Relaxed structures from a DFT study of a vacancy of Ti in TiO2 (P42/mnm)

They can include metastable forms, forms that only their symmetry keeps from distorting, and reference structures, such as a clean host or a free molecule. Many lattices were held, and may come from another functional. Learned potentials proposed many of the starting structures, and made any amorphous part.

A supercell with the defect (96 O and 47 Ti atoms, charge -3, net moment 1 μB), relaxed in HSE06:
143
Lattice="0 9.1924 8.8595 9.1924 0 -8.8595 0 9.1924 -8.8595" pbc="T T T"
Ti 9.184 9.207 -14.91
O 7.785 7.783 -14.757
O 8.313 5.5 -13.297
O 5.506 8.311 -13.298
O 8.293 10.097 -13.261
Ti 9.185 9.233 -11.922
Ti 9.129 4.537 -11.815
O 7.792 7.787 -11.802
Ti 4.551 9.147 -11.808
O 6.008 10.603 -11.804
O 7.791 12.399 -11.801
Ti 9.177 13.793 -11.813
Ti 6.915 6.927 -10.359
Ti 6.934 11.438 -10.357
O 8.306 5.493 -10.331
O 5.495 8.297 -10.331
O 3.712 10.082 -10.349
O 8.296 10.092 -10.331
O 5.495 12.891 -10.34
O 8.305 14.68 -10.334
O 7.79 3.194 -8.864
O 6.011 5.996 -8.861
O 3.162 7.805 -8.888
O 7.79 7.788 -8.863
Ti 4.633 9.245 -8.855
O 5.992 10.597 -8.867
O 1.484 10.652 -8.872
O 7.798 12.392 -8.863
Ti 4.662 13.733 -8.859
Ti 9.17 13.774 -8.856
Ti 6.975 2.233 -7.393
O 5.481 3.704 -7.371
O 3.723 5.477 -7.386
O 8.304 5.493 -7.388
Ti 6.865 6.857 -7.406
Ti 2.22 6.979 -7.392
O 5.485 8.294 -7.399
O 3.705 10.075 -7.381
O 8.292 10.096 -7.392
Ti 2.257 11.447 -7.45
Ti 6.949 11.484 -7.355
O 5.495 12.896 -7.384
O 8.316 14.684 -7.381
Ti 6.93 16.116 -7.449
O 8.226 0.971 -7.224
O 0.968 8.219 -7.215
O 5.96 1.428 -5.879
O 3.19 3.19 -5.903
O 7.776 3.237 -5.878
Ti 4.518 4.64 -5.943
Ti 9.171 4.556 -5.903
O 1.429 5.953 -5.881
O 6.001 6.001 -5.912
O 3.24 7.767 -5.885
O 7.787 7.793 -5.925
Ti 4.556 9.129 -5.904
Ti 9.114 9.145 -5.919
O 1.41 10.607 -5.896
O 5.999 10.605 -5.918
O 3.205 12.394 -5.884
O 7.781 12.389 -5.914
Ti 4.547 13.841 -5.91
O 5.989 15.183 -5.876
O 8.281 10.096 -4.463
Ti 2.335 11.503 -4.48
Ti 6.834 11.51 -4.464
Ti 6.897 16.075 -4.483
Ti 2.32 2.297 -4.414
Ti 6.819 2.344 -4.424
O 5.495 3.699 -4.417
O 3.702 5.492 -4.427
O 8.305 5.499 -4.428
Ti 2.266 6.917 -4.377
Ti 6.86 6.856 -4.391
O 0.913 8.285 -4.402
O 5.498 8.307 -4.429
O 3.694 10.077 -4.439
O 0.898 12.909 -4.422
O 5.493 12.892 -4.434
O 3.702 14.669 -4.422
O 3.201 3.202 -2.985
Ti 4.573 4.592 -2.952
O 5.992 5.992 -2.982
O 7.784 7.787 -2.974
O 5.953 10.617 -2.983
O 7.765 12.433 -2.984
Ti 4.632 13.809 -2.971
O 6.004 15.189 -2.952
O 3.252 16.955 -2.98
O 1.417 6 -2.945
O 3.199 7.783 -2.945
Ti 4.631 9.229 -2.947
Ti 9.094 9.308 -2.904
O 1.407 10.6 -2.943
O 3.201 12.379 -2.949
O 1.388 15.218 -2.947
O 8.229 10.176 -1.654
O 0.913 17.285 -1.72
O 0.884 3.699 -1.485
O 3.703 5.491 -1.483
Ti 2.323 6.864 -1.48
O 0.911 8.286 -1.454
O 5.494 8.313 -1.488
O 3.701 10.083 -1.472
Ti 2.3 11.513 -1.512
O 0.901 12.9 -1.482
O 5.496 12.892 -1.487
O 3.72 14.663 -1.492
Ti 2.258 2.273 -1.429
Ti 6.942 6.957 -1.43
Ti 6.921 11.459 -1.436
Ti 2.393 15.983 -1.421
Ti 0.053 9.142 -0.053
O 3.213 3.215 -0.001
Ti 0.02 4.631 -0.003
O 1.412 5.983 0.003
O 5.98 5.982 -0.001
O 7.715 7.725 0.002
O 3.213 7.785 0.003
Ti 4.558 9.181 0.005
O 1.403 10.596 -0.001
O 6.006 10.596 -0.004
O 3.2 12.381 -0.009
Ti 4.635 13.68 0.034
O 1.43 15.164 0.005
O 0.884 3.699 1.482
O 3.7 5.496 1.481
Ti 2.309 6.89 1.516
O 0.9 8.291 1.459
O 5.493 8.312 1.485
O 3.702 10.084 1.468
Ti 2.25 11.444 1.492
O 0.892 12.886 1.472
O 1.413 6.001 2.947
O 3.201 7.787 2.945
O 1.409 10.602 2.94
Ti 4.638 9.205 2.958
Ti 0.065 13.827 2.961
Ti 2.215 6.976 4.437
O 0.909 8.296 4.364
O 3.695 10.076 4.435
O 0.883 12.881 4.435
O 1.411 10.583 5.903
